Relaxed surfaces of PbCl2 (Pnma)

Miller indices refer to the conventional cell with roughly a = 7.6 Å, b = 4.5 Å, c = 9.0 Å. A slab's termination, or an adsorbate's site, needn't be the most stable one. Unless it was free, the lattice is the bulk crystal's, which may come from another functional.

A (001) slab (16 Cl and 8 Pb atoms), relaxed in r2SCAN+rVV10:
24
Lattice="4.5205 0 0 0 7.5643 0 0 0 30.9237" pbc="T T F"
Cl 3.39 7.509 7.167
Cl 1.13 2.664 7.821
Pb 1.13 5.792 7.941
Pb 3.39 1.804 9.342
Cl 3.39 4.779 9.385
Cl 1.13 7.355 10.15
Cl 1.13 3.707 11.752
Cl 3.39 1.147 12.442
Pb 3.39 5.622 12.369
Cl 1.13 6.553 13.901
Pb 1.13 2.022 14.027
Cl 3.39 3.985 14.672
Cl 3.39 0.203 16.251
Pb 1.13 5.804 16.896
Cl 1.13 2.77 17.023
Cl 3.39 4.929 18.482
Pb 3.39 1.84 18.555
Cl 1.13 7.489 19.172
Cl 1.13 3.573 20.774
Cl 3.39 0.996 21.538
Pb 3.39 5.586 21.582
Pb 1.13 2.009 22.983
Cl 1.13 6.446 23.103
Cl 3.39 3.726 23.757

A (102) slab (24 Cl and 12 Pb atoms), relaxed in r2SCAN+rVV10 with the first 15 atoms held:
36
Lattice="4.5205 0 0 0 17.6291 0 0 0 27.7777" pbc="T T F"
Cl 1.13 3.863 11.73
Cl 1.13 11.487 11.93
Cl 1.13 7.928 12.301
Pb 3.39 9.912 12.801
Pb 1.13 1.25 12.892
Pb 3.39 5.241 13.242
Pb 1.13 14.208 13.333
Cl 3.39 16.192 13.833
Cl 3.39 12.634 14.204
Cl 3.39 2.629 14.404
Cl 1.13 5.219 15.041
Cl 3.39 7.764 14.977
Cl 1.13 10.354 15.613
Cl 1.13 0.349 15.814
Cl 1.13 14.42 16.185
Cl 3.39 12.161 7.258
Cl 1.13 15.091 7.93
Pb 1.13 12.508 8.863
Pb 3.39 16.291 9.504
Pb 1.13 7.684 9.659
Cl 3.39 9.653 9.914
Cl 3.39 6.057 10.053
Cl 3.39 13.81 10.636
Cl 3.39 1.211 11.062
Cl 1.13 16.336 11.215
Pb 3.39 16.418 16.537
Pb 1.13 7.843 16.845
Pb 1.13 3.005 17.259
Pb 3.39 11.684 17.298
Cl 3.39 5.177 17.683
Cl 3.39 1.445 18.117
Cl 3.39 9.128 18.236
Cl 1.13 12.047 18.921
Cl 1.13 3.458 20.043
Cl 1.13 7.039 19.954
Pb 3.39 5.36 20.32

A (101) slab (16 Cl and 8 Pb atoms), relaxed in r2SCAN+rVV10:
24
Lattice="4.5205 0 0 0 11.7952 0 0 0 25.2505" pbc="T T F"
Cl 3.39 7.763 7.175
Cl 3.39 1.114 7.829
Pb 1.13 2.826 8.054
Pb 1.13 7.589 8.8
Cl 1.13 10.303 8.753
Cl 3.39 4.538 8.972
Pb 3.39 11.148 10.485
Cl 1.13 2.081 10.575
Cl 3.39 8.32 10.93
Cl 1.13 5.649 11.355
Pb 3.39 3.956 11.906
Cl 1.13 10.614 12.25
Cl 3.39 1.182 13
Pb 1.13 7.839 13.345
Cl 3.39 6.146 13.895
Cl 1.13 3.476 14.32
Cl 3.39 9.714 14.676
Pb 1.13 0.647 14.765
Cl 1.13 7.257 16.279
Cl 3.39 1.492 16.498
Pb 3.39 4.206 16.45
Pb 3.39 8.969 17.196
Cl 1.13 10.681 17.421
Cl 1.13 4.032 18.076

A (011) slab (24 Cl and 12 Pb atoms), relaxed in r2SCAN+rVV10:
36
Lattice="7.5643 0 0 0 10.1165 0 0 0 25.8388" pbc="T T F"
Cl 3.266 0.328 7.339
Cl 0.516 5.386 7.339
Cl 6.36 2.299 7.91
Cl 4.986 7.357 7.91
Pb 1.607 2.43 8.57
Pb 2.175 7.488 8.57
Pb 5.273 0.026 9.216
Pb 6.074 5.084 9.216
Cl 2.963 5.034 9.583
Cl 0.819 10.093 9.583
Cl 3.725 1.885 10.62
Cl 0.057 6.943 10.62
Cl 0.285 3.272 11.092
Cl 3.498 8.33 11.092
Cl 6.366 0.146 12.177
Cl 4.981 5.204 12.177
Pb 1.752 0.276 12.291
Pb 2.03 5.335 12.291
Pb 5.534 2.762 13.548
Pb 5.812 7.82 13.548
Cl 2.583 2.892 13.662
Cl 1.199 7.95 13.662
Cl 7.28 4.824 14.747
Cl 4.067 9.883 14.747
Cl 7.507 1.154 15.219
Cl 3.839 6.212 15.219
Cl 4.601 3.062 16.255
Cl 6.745 8.12 16.255
Pb 1.491 3.012 16.623
Pb 2.291 8.07 16.623
Pb 5.389 0.609 17.269
Pb 5.957 5.667 17.269
Cl 2.578 0.739 17.928
Cl 1.204 5.797 17.928
Cl 7.048 2.71 18.5
Cl 4.298 7.768 18.5

A (001) slab (24 Cl and 12 Pb atoms), relaxed in r2SCAN+rVV10 with the first 14 atoms held:
36
Lattice="4.5205 0 0 0 7.5643 0 0 0 39.974" pbc="T T F"
Cl 3.39 3.939 14.663
Cl 3.39 0.157 16.26
Pb 1.13 5.762 16.85
Cl 1.13 2.706 17.044
Cl 3.39 4.858 18.405
Pb 3.39 1.802 18.599
Cl 1.13 7.407 19.189
Cl 1.13 3.625 20.785
Pb 3.39 5.585 21.375
Cl 3.39 1.076 21.569
Cl 1.13 6.489 22.93
Pb 1.13 1.98 23.124
Cl 3.39 3.939 23.714
Cl 3.39 0.157 25.311
Cl 3.39 7.423 7.166
Cl 1.13 2.583 7.813
Pb 1.13 5.704 7.938
Pb 3.39 1.722 9.336
Cl 3.39 4.697 9.379
Cl 1.13 7.278 10.145
Cl 1.13 3.658 11.754
Cl 3.39 1.101 12.439
Pb 3.39 5.568 12.355
Cl 1.13 6.509 13.884
Pb 1.13 1.971 14.038
Pb 1.13 5.753 25.936
Cl 1.13 2.727 26.09
Cl 3.39 4.883 27.535
Pb 3.39 1.786 27.619
Cl 1.13 7.44 28.22
Cl 1.13 3.495 29.829
Cl 3.39 0.915 30.595
Pb 3.39 5.504 30.638
Pb 1.13 1.922 32.036
Cl 1.13 6.365 32.161
Cl 3.39 3.641 32.808
